Relaxed surfaces of BiGa9As5Ge2Si (C2)

Miller indices refer to the conventional cell with roughly a = 36.9 Å, b = 5.7 Å, c = 8.2 Å, beta = 93.0°. A slab's termination, or an adsorbate's site, needn't be the most stable one. Unless it was free, the lattice is the bulk crystal's, which may come from another functional.

A (11-2) slab (40 As, 8 Bi, 72 Ga, 16 Ge and 8 Si atoms), relaxed in r2SCAN with the first 72 atoms held:
144
Lattice="13.9977 0 0 -3.0001 18.3958 0 0 0 25.5294" pbc="T T F"
Ga 11.747 4.554 10.534
Ga 1.24 2.644 10.606
Ga 8.217 2.69 10.604
Ga 4.73 4.539 10.57
Ga 1.222 6.592 10.605
Ga 8.305 6.61 10.589
Ga 11.857 8.528 10.681
Ga 4.902 8.577 10.653
Ga 8.517 10.513 10.742
Ga 1.48 10.564 10.773
Ga 5.117 12.48 10.804
Ga 1.725 14.534 10.823
Ga 8.685 14.551 10.828
Ga -1.776 16.445 10.759
Ga 5.216 16.4 10.781
Ga 4.461 0.337 10.886
Ga 11.45 0.371 10.87
Ga -1.924 12.501 10.878
As 0.041 4.598 11.421
Ge 7.032 4.644 11.389
Ge 3.584 6.569 11.405
As 10.614 6.553 11.447
Bi 0.073 0.378 11.506
Bi 7.091 0.377 11.493
As 3.546 2.541 11.457
As 10.537 2.565 11.455
Si 0.173 8.601 11.506
As 7.201 8.596 11.521
As 3.804 10.56 11.59
Si 10.808 10.555 11.623
As 0.42 12.601 11.644
As 0.531 16.589 11.612
As 7.531 16.613 11.603
Ge 7.448 12.586 11.688
Ge 4.016 14.51 11.692
As 10.989 14.557 11.672
Ga 7.1 4.68 13.837
Ga 3.571 2.816 13.907
Ga 10.592 2.77 13.91
Ga 0.084 4.666 13.874
Ga 3.658 6.736 13.893
Ga 10.573 6.718 13.909
Ga 0.256 8.703 13.956
Ga 7.211 8.655 13.984
Ga 3.871 10.639 14.046
Ga 10.831 10.69 14.077
Ga 0.471 12.606 14.107
Ga 4.038 14.677 14.131
Ga 11.077 14.661 14.127
Ga 0.57 16.526 14.085
Ga 7.575 16.571 14.062
Ga 6.804 0.497 14.174
Ga 13.812 0.464 14.189
Ga 7.428 12.627 14.181
As 9.393 4.724 14.725
Ge 2.386 4.77 14.692
Ge -1.063 6.695 14.708
Bi 2.444 0.504 14.797
Bi 9.424 0.504 14.81
As 5.89 2.691 14.759
As 12.898 2.667 14.761
As 5.968 6.68 14.751
As 2.555 8.722 14.825
Si 9.524 8.727 14.81
As -0.842 10.686 14.894
Si 6.161 10.682 14.927
As 9.771 12.727 14.947
As 2.885 16.739 14.906
As 9.882 16.715 14.916
Ge 2.802 12.712 14.992
Ge -0.63 14.636 14.996
As 6.342 14.683 14.976
Ga 1.803 0.253 6.287
Ga 9.222 0.299 7.59
Ga 9.445 4.429 7.586
Ga 5.818 2.412 7.738
Ga 13.093 2.633 7.74
Ga -1.056 6.548 7.72
Ga 6.02 6.596 7.701
Ga 9.534 8.445 7.708
Ga 2.397 4.456 7.761
Ga 2.607 8.58 7.8
Ga 6.095 10.506 7.782
Ga -0.814 10.647 7.846
Ga 2.664 12.453 7.849
Ga 6.262 14.615 7.819
Ga 9.994 16.327 7.825
Ga 9.708 12.536 7.86
Ga -0.79 14.589 7.875
Ga 2.734 16.629 7.863
Bi 4.19 0.343 7.995
Bi 11.801 0.31 8.025
As 8.198 2.422 8.03
As 4.777 4.55 7.965
Ge 11.759 4.518 7.994
Ge 8.329 6.442 8.022
As 1.313 6.56 8.017
As 1.41 2.316 8.081
Si 4.886 8.551 8.13
As 11.89 8.636 8.098
Si 1.453 10.518 8.239
As 8.456 10.527 8.163
As 5.024 12.607 8.216
As 5.093 16.652 8.198
As -1.7 16.767 8.203
Ge -1.987 12.602 8.302
Ge 8.557 14.531 8.266
As 1.605 14.557 8.252
As 1.893 3.891 17.04
Ge 12.479 5.978 17.018
Ge 9.074 7.931 17.048
Ga 13.317 3.578 17.09
Ga 9.946 5.492 17.067
Ga 6.467 7.548 17.081
Si 5.644 9.924 17.103
Ga 3.094 9.528 17.164
Ga -0.299 11.456 17.242
Si 2.241 11.92 17.208
Ga 3.357 17.422 17.249
Ga 2.685 1.435 17.32
Ga 10.254 13.429 17.277
Ge -1.153 13.958 17.318
Ga 6.878 15.459 17.296
Ge 9.438 15.891 17.275
Bi 5.438 1.737 17.381
As 5.876 17.884 17.388
Ga 3.103 5.864 17.977
Ga 9.951 1.659 18.073
Ga -0.314 7.851 18.068
Ga 10.275 9.826 18.109
Ga 6.821 11.797 18.114
Ga 6.708 4.062 18.151
Ga 3.417 13.807 18.166
Ga 0.044 15.946 18.191
Ga 10.623 17.875 18.171
As 9.023 3.83 18.679
As 5.43 5.984 18.726
As 2.034 7.885 18.713
As -1.384 9.895 18.81
As 9.167 11.869 18.832
As 5.772 13.884 18.842
As 2.385 15.914 18.896
As -1.068 18.044 18.87
Bi 12.481 1.795 19.029

A (910) slab (40 As, 8 Bi, 72 Ga, 16 Ge and 8 Si atoms), relaxed in r2SCAN with the first 51 atoms held:
144
Lattice="8.1154 0 0 -1.1675 31.5662 0 0 0 27.7409" pbc="T T F"
Ge 2.876 15.14 12.715
As 0.855 18.679 12.739
As 2.548 8.186 12.845
Si 6.635 8.171 12.849
As 0.693 11.705 12.831
Ge 4.803 11.694 12.818
As 6.904 15.159 12.76
As 4.907 18.698 12.755
Bi 2.89 22.327 12.816
Bi 6.948 22.309 12.829
Ge 2.145 1.245 12.921
As 6.255 1.237 12.906
Si 0.313 4.718 12.926
As 4.4 4.727 12.912
As 0.873 25.853 12.951
As 4.925 25.862 12.974
As 6.991 29.346 12.98
Ge 2.904 29.382 13.012
Ga 2.889 17.45 13.426
Ga 6.934 17.491 13.453
Ga 4.589 7.064 13.631
Ga 2.728 10.527 13.566
Ga 6.823 10.475 13.626
Ga 4.881 14.046 13.589
Ga 0.842 14.065 13.556
Ga 2.359 3.622 13.722
Ga 6.413 3.552 13.711
Ga 0.535 7.052 13.701
Ga 0.125 0.088 13.815
Ga 4.22 0.162 13.785
Ga 0.87 20.863 13.844
Ga 0.9 28.202 13.767
Ga 4.938 28.24 13.759
Ga 4.91 20.882 13.872
Ga 2.891 24.816 13.917
Ga 6.962 24.804 13.869
Ge 2.876 10.504 16.036
Ge 4.803 7.058 16.139
As 6.904 10.523 16.081
As 0.855 14.043 16.059
As 4.907 14.062 16.076
Bi 2.89 17.692 16.137
Si 0.313 0.082 16.246
As 4.4 0.091 16.233
Si 6.635 3.535 16.17
As 2.548 3.55 16.166
As 0.693 7.07 16.152
Bi 6.948 17.673 16.15
Ge 0.977 28.176 16.241
As 5.088 28.167 16.226
As 0.873 21.217 16.272
Ga 5.925 29.235 7.806
Ga 4.745 2.993 7.856
As -0.441 15.702 8.819
As 3.342 8.779 8.921
As 1.468 12.222 8.925
Bi 2.404 26.332 8.889
As 7.067 1.863 9.004
As 5.908 19.467 9.038
As 5.253 5.34 9.069
As -0.033 30.074 9.127
Bi 6.488 26.561 9.171
As 0.059 23.125 9.288
Ga 1.622 14.579 9.504
Ga -0.32 18.019 9.515
Ga 1.135 0.885 9.576
Ga 5.427 7.791 9.624
Ga 3.536 11.13 9.589
Ga 7.312 4.2 9.714
Ga 2.04 28.872 9.724
Ga 1.825 21.68 10.101
Ga 6.339 21.638 10.183
As 4.083 22.826 10.281
Ga 6.08 14.689 10.411
Ge 3.65 15.68 10.402
Ga 4.178 18.306 10.392
Ge 1.731 19.143 10.373
Ga 1.696 7.867 10.53
Ga -0.191 11.276 10.505
Ga 5.427 0.918 10.631
Ge 3.055 1.898 10.641
Ga 3.56 4.411 10.636
Si 5.512 12.17 10.556
Ga 0.479 25.245 10.556
Ga 4.413 25.345 10.59
Ge 1.141 5.285 10.697
Si 7.416 8.709 10.66
Ga 6.395 28.929 10.667
As 3.976 29.972 10.673
As 4.864 21.173 16.335
Ge 2.897 24.723 16.323
As 6.972 24.689 16.314
Ga 0.835 9.422 16.845
Ga 0.527 2.416 16.928
Ga 2.747 5.911 16.924
Ga 6.82 5.852 16.902
Ga 2.887 12.851 16.922
Ga 6.906 12.856 16.893
Ga 1.175 30.541 16.943
Ga 4.613 2.454 16.975
Ga 4.887 9.402 16.968
Ga 0.908 23.568 17.045
Ga 4.911 23.555 16.958
Ga 3.036 27.071 16.983
Ga 5.272 30.509 17.019
Ga 0.886 16.202 17.149
Ga 6.951 20.153 17.1
Ga 7.095 27.034 17.083
Ga 4.886 16.216 17.195
Ga 2.854 20.12 17.324
As 0.69 9.447 19.418
As 0.446 2.426 19.523
Ge 2.618 5.977 19.492
As 6.669 5.958 19.483
As 4.7 9.761 19.497
As 5.063 23.391 19.549
As 1.179 30.475 19.547
Si 5.285 30.493 19.543
Ge 4.556 2.468 19.555
As 1.099 16.034 19.623
As 7.157 19.838 19.616
Ge 1.038 23.446 19.601
Si -0.917 26.981 19.603
As 3.121 26.972 19.591
Ga 2.806 8.307 19.689
Ga 6.631 8.37 19.669
Ga 0.778 11.843 19.74
Bi 6.358 12.688 19.678
Bi 2.922 13.497 19.69
As 4.827 16.296 19.677
Ga 6.961 15.254 19.752
Ga 1.112 18.48 19.825
Ga 5.08 18.632 19.755
Ga 6.504 1.224 19.871
Ga 2.529 1.296 19.881
Ga 0.611 4.807 19.87
Ga 4.597 4.796 19.876
Ge 3.059 19.865 19.855
Ga 1.046 25.787 19.89
Ga 5.201 25.799 19.887
Ga -0.893 29.286 19.885
Ga 3.274 29.36 19.89
Ga 3 22.213 19.982
Ga 7.153 22.254 19.971

A (51-1) slab (30 As, 6 Bi, 54 Ga, 12 Ge and 6 Si atoms), relaxed in r2SCAN with the first 36 atoms held:
108
Lattice="9.9186 0 0 0.7668 21.4188 0 0 0 24.8673" pbc="T T F"
Ga 4.201 6.161 11.234
As 6.657 6.061 11.33
Ga 0.91 8.4 11.253
As 3.367 8.446 11.311
Ga 7.628 10.815 11.292
Bi 9.983 3.575 11.388
As 10.09 10.757 11.369
Ga 4.465 13.149 11.37
As 6.923 13.163 11.423
As 3.317 1.143 11.536
Ga 1.304 15.529 11.491
As 3.768 15.497 11.505
As 10.54 17.888 11.533
Ga 0.859 0.982 11.62
Ga 8.074 17.856 11.618
Ga 4.888 20.209 11.558
As 7.341 20.201 11.595
Ga 7.301 3.716 11.656
Ga 7.5 7.402 13.219
As 9.969 7.28 13.321
Ga 4.225 9.604 13.297
Ge 6.669 9.671 13.266
Ga 0.955 12.018 13.34
Ge 3.447 11.954 13.338
Bi 3.371 4.782 13.406
Ga 7.753 14.324 13.432
Si 10.21 14.363 13.418
Ga 4.65 16.661 13.481
Si 7.103 16.704 13.535
Ga 4.178 2.208 13.58
As 6.639 2.324 13.558
Ga 0.689 4.937 13.633
Ga 1.49 18.994 13.557
Ge 3.983 19.087 13.572
Ge 0.774 21.361 13.629
Ga 8.243 21.383 13.553
Bi 3.37 1.232 7.007
As 6.765 6.181 7.039
As 10.047 3.658 7.092
As 3.545 8.484 7.137
As 10.25 10.865 7.261
As 7.03 13.22 7.297
As 3.874 15.53 7.357
As 0.744 17.921 7.37
As 7.486 20.204 7.378
Ga 7.74 4.085 7.703
Ga 4.463 6.32 7.757
Ga 1.227 8.671 7.811
Ga 0.851 1.491 7.924
Ga 7.929 11.059 7.913
Ga 4.728 13.373 8.029
Ga 5.172 20.334 8.037
Ga 1.565 15.758 8.067
Ga 8.356 18.042 8.07
Ga 0.874 4.918 9.084
Ga 7.485 7.165 9.206
As 3.341 4.818 9.322
Ge 9.935 7.208 9.305
Ga 4.22 9.566 9.252
Ga 3.893 2.385 9.444
Bi 6.611 2.357 9.421
Ge 6.71 9.528 9.406
Ga 1.066 11.914 9.354
Ga 7.867 14.212 9.366
Ga 4.689 16.539 9.428
Si 3.533 11.907 9.498
Ga 1.533 18.945 9.457
Ga 8.208 21.176 9.508
Si 10.328 14.294 9.572
Ge 4.004 18.924 9.638
As 10.674 21.321 9.565
Ge 7.188 16.632 9.651
Ga 4.468 13.269 15.246
As 3.332 8.339 15.262
Ga 7.509 10.694 15.33
As 9.983 10.779 15.288
As 6.873 13.045 15.338
Bi 6.709 5.965 15.428
Ga 0.852 8.44 15.4
As 3.52 15.488 15.36
Ga 0.937 1.403 15.465
Ga 1.051 15.346 15.535
As 0.714 17.832 15.543
As 3.356 1.233 15.639
As 9.846 3.641 15.55
As 7.233 20.548 15.595
Ga 4.759 20.247 15.718
Ga 7.361 3.303 15.753
Ga 4.023 6.029 15.761
Ga 8.343 18.449 15.859
Si 7.007 16.605 15.966
Ga 8.117 14.607 16.723
Ga 4.772 17.08 16.676
Ga 4.504 9.81 16.792
Ge 3.26 11.876 16.781
Ga 0.87 12.413 16.94
Ge 10.528 21.369 17.029
Ga 1.048 5.104 17.132
Ga 1.913 19.299 17.09
Ga 4.468 2.792 17.201
Ga 7.706 7.733 17.178
Ga 7.416 0.663 17.264
As 6.748 9.89 17.592
As 3.343 4.892 17.799
Si 4.155 19.092 17.764
Ge 10.245 14.571 17.875
Bi 0.334 7.548 17.98
Ge 6.728 2.792 18.157
